Relaxed structures from a DFT study of interstitial H in amorphous In-Ga-Zn oxide (In:Ga:Zn = 3:2:1)

They can include metastable forms and reference structures, such as a clean host or a free molecule. Learned potentials proposed many of the starting structures, and made any amorphous part.

A periodic cell (Ga24HIn36O102Zn12, charge +1), relaxed in r2SCAN:
175
Lattice="13.0718 0 0 0 13.0718 0 0 0 13.0718" pbc="T T T"
O 6.141 2.228 0.002
O 3.596 2.691 0.325
O 9.49 6.659 0.333
O 2.28 10.585 0.335
In 2.209 12.691 0.262
O 8.999 1.542 0.354
In 12.608 2.649 0.436
O 11.006 3.898 0.416
O 4.428 13.01 0.38
Ga 11.093 5.725 0.506
Ga 5.907 8.901 0.457
Zn 9.682 8.547 0.633
O 7.784 9.198 0.677
Zn 9.175 3.431 0.773
O 6.542 6.122 0.856
Ga 4.822 1.598 1.174
Ga 2.339 3.707 1.23
Ga 1.133 9.4 1.173
O 11.736 0.899 1.254
O 3.023 5.51 1.252
Ga 5.511 11.81 1.35
O 7.264 12.334 1.412
O 1.047 7.623 1.699
O 12.708 10.559 1.695
O 0.574 3.226 2.191
O 11.578 6.01 2.248
O 1.953 0.187 2.261
O 5.613 8.826 2.279
O 8.614 3.989 2.541
O 9.812 9.026 2.562
O 4.329 11.25 2.563
In 7.177 5.465 2.723
O 5.116 1.204 2.94
O 2.986 3.418 2.998
In 7.63 9.089 3.029
O 2.014 9.774 2.99
Ga 11.427 0.644 3.056
O 10.271 12.301 3.073
Zn 8.29 12.696 3.076
Ga 4 9.356 3.182
In 11.228 10.382 3.241
In 1.143 11.661 3.329
In 3.383 5.601 3.438
In 12.588 4.614 3.461
O 8.294 7.003 3.463
O 11.013 2.391 3.631
In 1.465 1.867 3.668
O 5.484 4.842 3.719
In 10.49 7.174 3.669
O 3.344 7.636 3.666
Ga 9.236 2.865 3.825
In 1.161 7.89 3.813
O 8.091 1.412 3.948
O 7.603 11.066 3.874
O 12.979 0.476 4.072
O 1.247 5.758 4.116
O 12.151 8.506 4.101
In 4.257 12.474 4.195
In 4.537 2.76 4.292
O 12.622 11.125 4.64
O 11.248 5.46 4.832
O 4.434 10.089 4.834
O 3.11 1.282 4.872
O 0.29 3.238 5.076
O 7.287 8.845 5.163
O 2.353 11.722 5.151
O 3.533 4.587 5.416
Zn 8.027 7.147 5.596
Ga 7.863 10.599 5.628
O 9.468 3.11 5.686
In 11.53 2.411 5.837
O 9.897 7.52 5.845
In 7.529 1.665 5.921
Zn 12.603 9.553 5.865
Zn 2.783 9.887 5.863
Ga 12.711 12.562 5.941
In 1.517 4.748 6.003
In 5.504 5.228 5.968
O 1.336 8.615 5.965
Zn 5.519 9.077 6.022
O 5.667 2.881 6.104
O 7.544 5.387 6.074
O 11.072 0.385 6.18
O 9.614 10.464 6.182
O 4.971 12.843 6.161
O 5.08 7.222 6.298
Ga 11.36 6.396 6.424
O 7.857 12.663 6.353
In 2.833 0.045 6.673
O 0.822 0.689 6.75
O 0.013 5.72 7.087
O 11.931 8.176 7.191
O 6.665 10.436 7.247
O 12.582 11.13 7.182
In 8.784 4.356 7.336
Ga 6.246 12.234 7.304
In 9.814 12.227 7.285
O 3.854 9.259 7.487
In 9.957 8.873 7.591
O 8.036 2.436 7.777
O 2.187 3.914 7.822
O 10.456 5.502 7.818
In 0.773 7.663 7.819
O 12.01 2.67 7.943
In 4.272 3.2 7.939
Ga 4.198 7.348 7.885
O 4.848 5.27 8.136
O 3.171 1.469 8.18
In 1.014 2.18 8.217
O 8.121 8.113 8.319
O 2.514 6.792 8.424
O 2.93 11.971 8.499
O 10.348 10.631 8.84
O 6.559 0.012 8.886
Ga 3.657 10.355 8.945
O 9.356 0.217 9.01
In 11.975 4.648 8.979
Ga 12.182 11.11 8.965
Ga 7.023 1.775 9.149
H 11.857 7.132 9.235
O 8.115 4.99 9.334
In 6.729 9.288 9.296
O 5.734 3.04 9.423
In 10.856 1.496 9.537
O 12.722 6.746 9.536
O 5.225 7.659 9.453
O 12.218 12.872 9.558
In 2.25 5.184 9.717
Zn 8.884 6.876 9.692
Ga 3.006 0.332 9.775
In 6.133 5.677 9.793
O 5.257 10.675 9.839
O 10.444 7.96 9.86
O 10.452 3.506 9.982
O 0.532 3.912 10.04
O 12.946 9.824 10.003
Zn 8.062 12.24 9.964
O 1.327 1.244 10.089
O 2.705 9.302 10.084
O 3.076 3.442 10.532
Ga 8.79 3.807 10.645
Zn 9.845 9.72 10.572
O 4.535 0.886 10.672
O 8.01 2.106 10.712
O 8.044 10.392 10.676
Zn 3.754 7.984 10.913
O 7.462 6.972 11.063
Ga 13.065 0.323 11.177
In 12.161 8.12 11.235
O 2.792 12.13 11.246
In 4.85 2.828 11.433
Ga 1.538 2.868 11.355
In 1.495 10.363 11.376
In 5.029 12.082 11.431
O 5.438 4.839 11.538
O 2.735 6.337 11.477
O 11.494 1.334 11.642
O 7.159 12.741 11.674
O 0.151 11.892 12.198
O 8.403 4.38 12.311
O 10.78 9.364 12.32
Ga 7.534 1.32 12.379
O 12.307 6.34 12.373
O 0.78 8.627 12.395
O 1.036 1.433 12.54
Ga 7.88 6.124 12.623
O 4.753 7.934 12.562
O 1.155 4.093 12.826
In 8.009 11.145 12.849
O 10.001 11.89 12.783
O 5.711 10.669 12.919
Ga 10.475 0.546 13.029
In 4.566 5.928 13
In 1.245 6.481 13.027
Zn 11.736 10.943 13.069

A periodic cell (Ga24HIn36O102Zn12, charge +1), relaxed in HSE06:
175
Lattice="13.0718 0 0 0 13.0718 0 0 0 13.0718" pbc="T T T"
O 8.991 1.546 0.323
O 3.587 2.689 0.329
O 9.503 6.652 0.321
O 2.269 10.595 0.337
In 2.193 12.69 0.263
O 11.023 3.903 0.412
O 4.416 13.01 0.395
In 12.614 2.655 0.467
Ga 11.11 5.729 0.497
Ga 5.914 8.925 0.461
Zn 9.676 8.544 0.619
O 7.787 9.223 0.672
Zn 9.193 3.425 0.775
O 6.564 6.064 0.865
Ga 4.815 1.602 1.167
Ga 2.35 3.722 1.232
Ga 1.129 9.406 1.172
O 11.712 0.918 1.251
O 3.062 5.506 1.258
Ga 5.508 11.816 1.355
O 7.262 12.317 1.428
O 1.068 7.626 1.688
O 12.704 10.549 1.687
O 0.568 3.232 2.21
O 11.588 6.008 2.241
O 1.928 0.172 2.256
O 5.627 8.845 2.279
O 8.608 3.961 2.553
O 9.823 9.014 2.562
O 4.36 11.262 2.598
In 7.186 5.441 2.736
O 5.097 1.233 2.939
O 2.973 3.43 3.005
In 7.642 9.076 3.029
O 2.018 9.777 2.987
Ga 11.432 0.626 3.054
O 10.289 12.28 3.073
Zn 8.301 12.672 3.093
Ga 4.007 9.358 3.19
In 11.245 10.37 3.225
In 1.153 11.653 3.345
In 3.392 5.605 3.44
O 8.306 6.988 3.447
In 12.61 4.641 3.464
O 3.345 7.631 3.638
In 1.451 1.862 3.662
O 10.997 2.347 3.654
O 5.487 4.855 3.733
In 10.507 7.18 3.656
Ga 9.234 2.844 3.841
In 1.176 7.888 3.799
O 7.64 11.03 3.885
O 8.082 1.403 3.97
O 12.982 0.47 4.07
O 1.258 5.762 4.122
O 12.166 8.507 4.083
In 4.235 12.513 4.187
In 4.515 2.774 4.293
O 12.624 11.123 4.634
O 11.261 5.489 4.809
O 4.421 10.059 4.844
O 3.095 1.286 4.861
O 0.275 3.237 5.07
O 7.279 8.816 5.156
O 2.366 11.727 5.152
O 3.527 4.592 5.415
Zn 8.05 7.123 5.569
Ga 7.857 10.557 5.636
O 9.486 3.113 5.695
In 11.53 2.389 5.837
O 9.902 7.524 5.849
In 7.495 1.667 5.919
Zn 12.623 9.542 5.858
Zn 2.785 9.88 5.877
In 1.515 4.72 5.992
In 5.493 5.231 5.981
O 1.343 8.592 5.954
Zn 5.512 9.046 6.011
Ga 12.722 12.546 5.953
O 5.639 2.878 6.096
O 7.527 5.384 6.089
O 4.962 12.843 6.145
O 11.091 0.368 6.212
O 9.593 10.462 6.216
O 5.047 7.208 6.319
Ga 11.353 6.389 6.416
O 7.847 12.681 6.35
In 2.84 0.044 6.677
O 0.837 0.68 6.746
O 0.016 5.702 7.061
O 11.935 8.162 7.182
O 6.653 10.441 7.228
O 12.643 11.11 7.183
In 8.775 4.352 7.332
Ga 6.242 12.239 7.283
In 9.788 12.235 7.279
O 3.84 9.259 7.516
In 9.973 8.873 7.599
O 7.994 2.451 7.756
O 2.174 3.907 7.822
O 10.467 5.464 7.792
In 0.769 7.607 7.775
O 12.034 2.657 7.939
In 4.256 3.21 7.943
Ga 4.189 7.359 7.912
O 4.854 5.263 8.148
O 3.171 1.473 8.175
In 1.022 2.165 8.209
O 8.134 8.158 8.346
O 2.507 6.797 8.455
O 2.947 11.984 8.506
O 10.374 10.638 8.823
O 6.557 0.021 8.861
O 9.364 0.216 9.003
In 11.973 4.631 8.967
Ga 3.66 10.366 8.964
Ga 12.201 11.114 8.954
Ga 6.997 1.784 9.134
H 11.845 7.132 9.228
O 8.111 4.991 9.327
In 6.727 9.315 9.293
O 5.701 3.027 9.423
In 10.869 1.479 9.523
O 12.709 6.743 9.512
O 5.24 7.662 9.459
O 12.236 12.876 9.546
In 2.24 5.192 9.736
Zn 8.868 6.902 9.708
Ga 3.001 0.342 9.78
In 6.133 5.676 9.802
O 5.266 10.693 9.844
O 10.444 3.483 9.946
O 10.451 7.963 9.853
O 12.944 9.853 10.033
Zn 8.045 12.262 9.965
O 1.326 1.261 10.088
O 0.524 3.949 10.057
O 2.738 9.335 10.136
O 3.054 3.456 10.546
Ga 8.792 3.799 10.624
Zn 9.853 9.735 10.557
O 4.527 0.886 10.681
O 7.987 2.113 10.69
O 8.05 10.408 10.671
Zn 3.767 7.985 10.934
O 7.463 6.938 11.079
Ga 13.063 0.334 11.173
In 12.167 8.131 11.222
O 2.783 12.146 11.258
In 4.826 2.832 11.429
Ga 1.513 2.892 11.363
In 1.49 10.373 11.389
In 5.016 12.091 11.44
O 5.409 4.841 11.528
O 2.728 6.348 11.488
O 11.477 1.314 11.618
O 7.148 12.749 11.681
O 0.157 11.913 12.204
O 8.429 4.364 12.296
O 10.781 9.364 12.307
Ga 7.523 1.341 12.357
O 12.319 6.364 12.372
O 0.769 8.642 12.397
O 1.01 1.457 12.534
Ga 7.895 6.094 12.632
O 4.789 7.921 12.576
O 9.995 11.894 12.795
O 1.152 4.106 12.85
O 5.701 10.684 12.922
In 8.007 11.166 12.852
Ga 10.469 0.552 13.015
In 4.594 5.928 13.016
In 1.248 6.5 13.019
O 6.12 2.225 13.054
Zn 11.737 10.942 13.053

A periodic cell (Ga24HIn36O102Zn12, charge -1), relaxed in r2SCAN:
175
Lattice="13.0718 0 0 0 13.0718 0 0 0 13.0718" pbc="T T T"
O 6.16 2.218 0.012
In 2.226 12.727 0.207
O 9.053 1.572 0.332
O 3.619 2.652 0.342
O 2.246 10.609 0.283
In 12.53 2.804 0.401
O 4.449 12.999 0.36
O 9.48 6.684 0.466
Ga 5.937 8.908 0.479
Ga 11.107 5.831 0.722
Zn 9.715 8.584 0.658
O 7.799 9.201 0.699
Zn 9.266 3.438 0.866
O 6.575 6.11 0.876
Ga 1.132 9.424 1.145
O 11.746 0.961 1.213
Ga 4.856 1.571 1.189
Ga 2.383 3.728 1.229
O 11.039 4.076 1.302
O 3.093 5.518 1.327
Ga 5.515 11.804 1.351
O 7.267 12.321 1.421
O 12.704 10.542 1.634
O 1.185 7.663 1.671
O 0.617 3.273 2.124
O 1.983 0.21 2.218
O 11.768 6.393 2.335
O 5.615 8.827 2.297
O 8.458 3.929 2.58
O 9.816 9.079 2.588
O 4.332 11.247 2.564
In 7.152 5.5 2.778
O 5.147 1.161 2.94
Ga 11.447 0.683 3.014
O 3.019 3.398 2.998
O 2.019 9.8 2.976
In 7.637 9.098 3.061
O 10.314 12.319 3.058
Zn 8.328 12.663 3.072
Ga 3.991 9.36 3.197
In 11.278 10.421 3.213
In 1.221 11.708 3.327
In 12.504 4.645 3.357
In 3.376 5.62 3.502
O 8.291 7.033 3.496
In 1.48 1.923 3.638
O 10.99 2.39 3.642
O 5.449 4.903 3.742
In 10.481 7.257 3.749
O 3.325 7.668 3.731
Ga 9.206 2.845 3.819
In 1.144 7.914 3.822
O 8.144 1.341 3.941
O 7.608 11.064 3.902
O 13.009 0.522 4.021
O 1.214 5.785 4.1
O 12.166 8.588 4.142
In 4.311 12.454 4.218
In 4.561 2.744 4.292
O 12.692 11.172 4.596
O 3.122 1.269 4.84
O 11.219 5.45 4.824
O 4.447 10.095 4.845
O 0.272 3.281 5.015
O 7.268 8.852 5.196
O 2.398 11.735 5.163
O 3.489 4.581 5.444
O 9.425 3.109 5.679
Zn 8 7.16 5.666
Ga 7.856 10.604 5.67
In 11.513 2.472 5.798
In 7.567 1.634 5.91
O 5.829 2.885 5.928
O 9.886 7.513 5.859
Zn 12.61 9.578 5.875
Zn 2.786 9.881 5.882
Ga 12.703 12.627 5.865
In 1.453 4.807 6.011
In 5.49 5.126 6.031
Zn 5.495 9.028 6.029
O 11.057 0.432 6.089
O 1.318 8.669 6.056
O 7.524 5.415 6.151
O 9.597 10.402 6.22
O 5.006 12.857 6.177
O 5.085 7.165 6.313
Ga 11.365 6.388 6.442
O 7.891 12.631 6.373
In 2.859 0.106 6.656
O 0.829 0.688 6.73
O 13.022 5.731 7.136
O 12.327 11.195 7.085
O 11.926 8.171 7.185
In 9.95 12.164 7.247
O 6.667 10.444 7.284
Ga 6.279 12.253 7.329
In 8.771 4.331 7.352
O 3.917 9.254 7.489
In 9.991 8.828 7.648
O 8.017 2.42 7.797
O 2.028 3.961 7.846
O 10.402 5.526 7.832
O 11.953 2.685 7.888
Ga 4.187 7.309 7.895
In 0.699 7.831 8.082
O 3.147 1.496 8.194
In 0.93 2.178 8.228
O 4.864 5.274 8.178
O 8.131 8.09 8.337
In 3.994 3.36 8.373
O 2.497 6.81 8.394
O 2.958 11.973 8.462
O 6.548 0.034 8.919
O 9.389 0.151 8.934
Ga 3.704 10.368 8.928
O 10.397 10.566 8.916
Ga 12.229 11.052 8.918
In 11.971 4.741 8.99
Ga 6.971 1.811 9.158
In 6.745 9.298 9.274
In 10.856 1.468 9.449
O 8.096 4.954 9.365
O 12.33 12.839 9.389
O 5.716 3.08 9.514
O 5.262 7.652 9.457
O 0.068 9.615 9.64
O 0.055 6.527 9.737
Zn 8.897 6.809 9.675
Ga 2.986 0.312 9.762
In 1.92 5.362 9.835
In 6.139 5.671 9.85
O 5.29 10.699 9.839
O 10.445 3.483 9.917
O 10.445 7.888 9.859
Zn 8.099 12.249 9.948
O 0.449 3.743 10.001
O 1.331 1.212 10.075
O 2.794 9.296 10.083
O 3.037 3.536 10.468
Zn 9.834 9.634 10.596
O 4.492 0.92 10.687
O 8.006 2.109 10.707
Ga 8.825 3.784 10.656
O 8.057 10.392 10.675
Zn 3.825 7.971 10.911
Ga 13.032 0.269 11.112
O 7.512 6.926 11.106
In 12.166 7.901 11.106
O 2.814 12.091 11.211
Ga 1.48 2.848 11.34
In 1.5 10.296 11.314
In 5.053 12.11 11.415
O 11.316 0.97 11.471
In 4.787 2.85 11.505
O 2.777 6.389 11.536
O 5.46 4.834 11.608
O 7.194 12.753 11.672
H 11.988 3.293 11.912
O 0.068 11.732 11.973
O 0.695 8.615 12.334
O 10.819 9.252 12.27
Ga 7.569 1.342 12.381
O 8.601 4.387 12.351
O 1.011 1.358 12.509
O 12.28 6.245 12.467
O 4.804 7.944 12.571
Ga 7.937 6.097 12.672
O 1.346 4.162 12.773
In 8.001 11.136 12.848
O 5.723 10.67 12.915
Ga 10.483 0.474 13.039
In 4.586 5.954 13.049
In 1.249 6.48 13.038
Zn 11.737 10.839 12.998
O 9.992 11.796 12.952

A periodic cell (Ga24HIn36O102Zn12, charge -1), relaxed in HSE06:
175
Lattice="13.0718 0 0 0 13.0718 0 0 0 13.0718" pbc="T T T"
In 4.588 5.964 0.005
O 8.976 1.501 0.321
O 2.2 10.631 0.306
In 2.299 12.711 0.302
In 12.638 2.638 0.42
O 3.63 2.678 0.392
O 9.487 6.616 0.382
O 4.472 13.004 0.4
Ga 5.948 8.922 0.498
Ga 11.095 5.705 0.58
Zn 9.693 8.514 0.628
O 11.013 3.889 0.667
O 7.804 9.201 0.683
Zn 9.18 3.378 0.789
O 6.576 6.077 0.886
O 11.698 0.921 1.236
Ga 4.878 1.59 1.197
Ga 1.09 9.431 1.155
Ga 2.395 3.753 1.264
O 3.116 5.536 1.361
Ga 5.532 11.793 1.373
O 7.278 12.281 1.436
O 12.674 10.545 1.628
O 1.097 7.67 1.699
O 0.594 3.246 2.169
O 2.076 0.173 2.344
O 11.633 6.094 2.285
O 5.643 8.863 2.313
O 8.554 3.959 2.549
O 9.843 9.02 2.563
O 4.372 11.27 2.617
In 7.18 5.473 2.772
Ga 11.445 0.667 3.047
O 5.134 1.216 2.957
O 2.987 3.423 3.034
O 2.017 9.812 2.975
In 7.669 9.08 3.065
O 10.331 12.296 3.076
Zn 8.346 12.649 3.078
Ga 4.013 9.387 3.219
In 11.272 10.392 3.194
In 1.211 11.689 3.381
In 12.617 4.654 3.452
In 3.419 5.651 3.514
O 8.312 7.01 3.477
O 11.017 2.4 3.63
In 1.487 1.914 3.68
O 5.475 4.915 3.731
In 10.512 7.203 3.708
O 3.334 7.686 3.691
Ga 9.238 2.848 3.803
In 1.181 7.944 3.845
O 8.172 1.355 3.923
O 7.697 11.022 3.906
O 13.015 0.512 4.031
O 1.251 5.816 4.132
O 12.178 8.55 4.093
In 4.224 12.567 4.187
In 4.552 2.795 4.301
O 12.662 11.159 4.6
O 11.274 5.486 4.834
O 3.124 1.323 4.891
O 4.425 10.074 4.873
O 0.282 3.289 5.05
O 7.266 8.838 5.188
O 2.392 11.766 5.191
O 3.517 4.635 5.429
Zn 8.04 7.159 5.641
O 9.444 3.127 5.662
Ga 7.861 10.579 5.679
In 11.515 2.472 5.813
O 9.909 7.536 5.839
In 7.58 1.655 5.883
O 5.868 2.906 5.875
Zn 12.595 9.58 5.866
Zn 2.792 9.909 5.918
Ga 12.705 12.628 5.882
In 1.484 4.835 6.032
Zn 5.492 9.011 6.022
O 11.06 0.438 6.073
In 5.492 5.132 6.069
O 1.313 8.694 6.052
O 7.516 5.432 6.151
O 4.971 12.853 6.158
O 9.582 10.416 6.275
Ga 11.38 6.424 6.439
O 5.069 7.162 6.35
O 7.888 12.665 6.353
In 2.868 0.118 6.704
O 0.836 0.69 6.741
O 13.037 5.76 7.13
O 12.323 11.22 7.1
O 11.925 8.193 7.177
In 9.954 12.188 7.248
In 8.761 4.346 7.328
O 6.658 10.469 7.262
Ga 6.274 12.279 7.284
O 3.902 9.271 7.529
In 10.004 8.845 7.673
O 7.986 2.455 7.768
O 2.055 3.888 7.757
O 10.405 5.514 7.795
O 11.943 2.672 7.895
Ga 4.179 7.338 7.924
In 0.693 7.883 8.093
In 0.92 2.181 8.227
O 4.86 5.258 8.203
O 3.127 1.488 8.259
O 8.131 8.14 8.346
O 2.485 6.823 8.392
In 3.938 3.374 8.468
O 2.923 11.988 8.505
O 6.543 0.059 8.876
O 9.413 0.167 8.932
In 11.966 4.779 8.943
O 10.424 10.586 8.932
Ga 12.245 11.09 8.941
Ga 3.687 10.392 8.96
Ga 6.946 1.834 9.128
O 8.095 4.958 9.343
In 6.729 9.332 9.254
O 12.337 12.885 9.416
In 10.874 1.472 9.494
O 5.682 3.068 9.549
O 5.265 7.66 9.47
O 0.1 9.621 9.588
O 0.044 6.604 9.719
Zn 8.862 6.843 9.681
Ga 2.941 0.333 9.821
O 10.435 7.897 9.839
O 5.287 10.72 9.843
O 0.494 3.896 9.863
In 1.91 5.466 9.885
In 6.129 5.66 9.859
Zn 8.078 12.276 9.924
O 10.487 3.495 9.97
O 1.285 1.288 10.14
O 2.814 9.318 10.138
O 2.964 3.576 10.512
Ga 8.825 3.777 10.619
Zn 9.824 9.65 10.585
O 4.458 0.929 10.735
O 8.019 2.089 10.656
O 8.045 10.409 10.655
Zn 3.858 7.996 10.949
O 7.481 6.899 11.1
In 12.163 7.932 11.09
Ga 13.032 0.259 11.182
O 2.81 12.088 11.24
Ga 1.31 2.925 11.321
In 1.494 10.306 11.331
In 5.033 12.115 11.422
O 11.311 0.991 11.536
In 4.713 2.867 11.531
O 5.374 4.854 11.595
O 2.749 6.44 11.583
H 12.668 2.865 11.675
O 7.158 12.744 11.658
O 13.022 11.628 11.831
Ga 7.529 1.347 12.316
O 8.449 4.329 12.299
O 10.793 9.22 12.253
O 12.305 6.283 12.431
O 0.676 8.643 12.354
O 1.058 1.169 12.625
O 4.821 7.942 12.611
Ga 7.904 6.057 12.655
O 1.328 4.187 12.848
In 7.982 11.136 12.832
O 5.708 10.675 12.925
O 9.963 11.77 12.95
Zn 11.706 10.803 12.982
Ga 10.431 0.445 13.06
O 6.143 2.223 13.055
In 1.228 6.51 13.069

A periodic cell (Ga24HIn36O102Zn12, charge -1), relaxed in r2SCAN:
175
Lattice="13.0718 0 0 0 13.0718 0 0 0 13.0718" pbc="T T T"
Ga 10.482 0.507 0.014
In 2.186 12.699 0.237
O 8.982 1.51 0.347
O 3.621 2.739 0.305
O 9.488 6.629 0.34
O 2.287 10.6 0.318
In 12.59 2.632 0.398
O 10.961 3.882 0.371
Ga 11.107 5.709 0.421
O 4.426 13.025 0.359
Ga 5.91 8.911 0.469
Zn 9.732 8.538 0.61
O 7.794 9.164 0.655
Zn 9.191 3.372 0.826
O 6.553 6.119 0.844
Ga 4.825 1.61 1.153
Ga 2.319 3.731 1.206
Ga 1.127 9.447 1.171
O 11.725 0.912 1.308
O 3.014 5.534 1.255
Ga 5.505 11.829 1.34
O 7.272 12.302 1.403
O 1.06 7.686 1.724
O 12.71 10.584 1.679
O 1.934 0.203 2.242
O 0.552 3.246 2.154
O 11.556 5.995 2.196
O 5.619 8.839 2.289
O 8.565 3.979 2.536
O 9.832 9.031 2.53
O 4.341 11.268 2.571
In 7.163 5.497 2.747
O 5.113 1.194 2.905
O 2.969 3.416 2.966
In 7.651 9.083 3.038
O 2.022 9.82 2.998
Ga 11.417 0.657 3.107
O 10.293 12.289 3.083
Zn 8.315 12.659 3.058
Ga 4 9.38 3.194
In 11.253 10.376 3.234
In 12.582 4.636 3.438
O 8.305 7.025 3.44
In 1.152 11.698 3.361
In 3.369 5.624 3.452
In 1.448 1.9 3.646
O 11.012 2.418 3.632
O 5.433 4.893 3.663
In 10.495 7.171 3.652
O 3.339 7.668 3.672
Ga 9.223 2.854 3.807
In 1.166 7.935 3.849
O 8.139 1.361 3.89
O 7.642 11.043 3.88
O 12.994 0.486 4.084
O 1.243 5.787 4.088
O 12.153 8.519 4.087
In 4.263 12.467 4.221
In 4.526 2.759 4.251
O 12.622 11.145 4.654
O 3.096 1.283 4.837
O 11.223 5.45 4.804
O 4.441 10.108 4.846
O 0.283 3.265 5.044
O 7.284 8.848 5.174
O 2.358 11.753 5.186
O 3.499 4.575 5.416
O 9.417 3.107 5.65
Zn 8.042 7.18 5.676
Ga 7.878 10.596 5.657
O 9.921 7.547 5.813
In 7.504 1.624 5.853
In 11.492 2.513 5.871
O 5.8 2.9 5.873
Zn 12.586 9.595 5.902
Zn 2.793 9.915 5.897
Ga 12.678 12.629 5.941
In 1.484 4.781 6.009
In 5.506 5.137 5.975
O 7.546 5.398 5.993
O 1.329 8.675 5.986
Zn 5.515 9.051 6.029
O 11.037 0.451 6.14
O 9.617 10.448 6.233
O 4.972 12.871 6.168
O 5.108 7.175 6.275
O 7.843 12.634 6.337
Ga 11.351 6.407 6.411
In 2.814 0.139 6.673
O 0.782 0.743 6.788
O 0.002 5.837 6.998
O 11.937 8.231 7.194
O 12.49 11.222 7.19
In 8.734 4.334 7.28
O 6.67 10.431 7.269
Ga 6.241 12.235 7.316
In 9.839 12.239 7.293
O 3.906 9.242 7.478
O 7.969 2.395 7.719
In 9.985 8.85 7.678
O 10.415 5.497 7.768
O 11.883 2.863 7.946
O 1.984 3.989 7.893
Ga 4.228 7.292 7.868
In 0.749 7.677 7.872
O 4.901 5.258 8.111
O 3.094 1.522 8.206
In 0.819 2.238 8.286
In 3.979 3.37 8.309
O 8.163 8.003 8.335
O 2.549 6.772 8.362
O 2.995 11.976 8.463
O 6.484 0.031 8.902
Ga 3.708 10.345 8.928
O 10.333 10.661 8.882
O 9.279 0.175 9.004
Ga 12.145 11.178 8.991
Ga 6.988 1.81 9.134
In 11.845 4.881 9.218
O 8.061 4.818 9.257
In 6.786 9.196 9.307
O 5.667 3.039 9.459
O 5.252 7.608 9.452
In 10.645 1.633 9.597
O 12.106 12.954 9.573
O 0.099 6.602 9.664
Zn 9.145 6.643 9.75
Ga 2.974 0.319 9.75
In 1.891 5.375 9.823
In 6.2 5.632 9.78
O 10.501 8.033 9.794
O 12.999 9.861 9.925
O 5.3 10.623 9.854
Zn 8.005 12.193 9.927
O 1.311 1.217 10.092
O 0.369 3.763 10.096
O 2.742 9.3 10.07
O 3.03 3.578 10.468
Ga 9.094 3.768 10.506
Zn 9.855 9.699 10.595
O 4.463 0.903 10.703
O 7.923 2.178 10.733
O 10.33 5.146 10.651
O 8.042 10.359 10.697
Zn 3.801 7.982 10.883
O 7.549 6.923 10.999
In 12.22 8.026 11.042
Ga 13.007 0.348 11.159
O 2.798 12.099 11.216
Ga 1.526 2.861 11.327
In 1.496 10.355 11.343
In 4.79 2.834 11.44
In 5.016 12.072 11.401
O 2.77 6.37 11.539
O 5.525 4.806 11.586
O 7.136 12.715 11.664
O 11.505 1.372 11.753
O 0.141 11.899 12.16
Ga 7.53 1.294 12.341
H 7.279 3.984 12.301
O 8.205 4.302 12.327
O 10.837 9.3 12.288
O 12.374 6.373 12.398
O 0.749 8.661 12.371
O 1.069 1.427 12.544
O 4.809 7.927 12.537
Ga 7.891 6.213 12.619
O 1.161 4.086 12.795
In 8.006 11.119 12.833
O 10.007 11.854 12.812
O 5.694 10.671 12.925
In 4.557 5.929 12.986
Zn 11.757 10.881 13.015
O 6.163 2.249 13.066
In 1.264 6.567 13.061
